Relaxed point defects in TaCu3Te4 (P-43m)

Each is one defect in a periodic cell, named by the atoms that it adds and removes. Nearby atoms may have rearranged, and its site needn't be the most stable one. Unless it was free, the lattice is the bulk crystal's, which may come from another functional.

One Te vacancy (Cu24Ta8Te31), relaxed in HSE06:
63
Lattice="12.0514 0 0 0 12.0514 0 0 0 12.0514" pbc="T T T"
Ta 5.953 0.025 0.025
Cu 5.99 3.019 0.011
Ta 0.025 5.953 0.025
Cu 3.019 5.99 0.011
Ta 6.024 6.024 0.025
Cu 2.778 0.14 0.14
Cu 0.14 2.778 0.14
Cu 9.061 5.958 0.05
Cu 5.958 9.061 0.05
Te 7.518 1.527 1.527
Te 10.598 4.386 1.54
Te 1.527 7.518 1.527
Te 7.558 7.558 1.523
Te 10.523 10.523 1.527
Te 4.386 10.598 1.54
Te 4.51 4.51 1.565
Cu 0.14 0.14 2.778
Cu 5.99 0.011 3.019
Cu 0.011 5.99 3.019
Cu 6.044 6.044 3.032
Te 10.598 1.54 4.386
Te 1.54 10.598 4.386
Te 4.51 1.565 4.51
Te 1.565 4.51 4.51
Te 7.567 4.521 4.521
Te 10.551 7.536 4.493
Te 4.521 7.567 4.521
Te 7.536 10.551 4.493
Ta 0.025 0.025 5.953
Cu 3.019 0.011 5.99
Ta 6.024 0.025 6.024
Cu 9.061 0.05 5.958
Cu 0.011 3.019 5.99
Cu 6.044 3.032 6.044
Ta 0.025 6.024 6.024
Cu 3.032 6.044 6.044
Ta 6.044 6.044 6.044
Cu 9.057 6.042 6.042
Cu 0.05 9.061 5.958
Cu 6.042 9.057 6.042
Te 1.527 1.527 7.518
Te 10.551 4.493 7.536
Te 4.493 10.551 7.536
Te 10.55 10.55 7.465
Te 7.558 1.523 7.558
Te 4.521 4.521 7.567
Te 1.523 7.558 7.558
Te 7.568 7.568 7.568
Cu 12.049 12.049 8.982
Cu 5.958 0.05 9.061
Cu 0.05 5.958 9.061
Cu 6.042 6.042 9.057
Te 10.523 1.527 10.523
Te 1.527 10.523 10.523
Te 4.386 1.54 10.598
Te 1.54 4.386 10.598
Te 7.536 4.493 10.551
Te 4.493 7.536 10.551
Te 10.55 7.465 10.55
Te 7.465 10.55 10.55
Ta 11.95 11.95 11.95
Cu 12.049 8.982 12.049
Cu 8.982 12.049 12.049
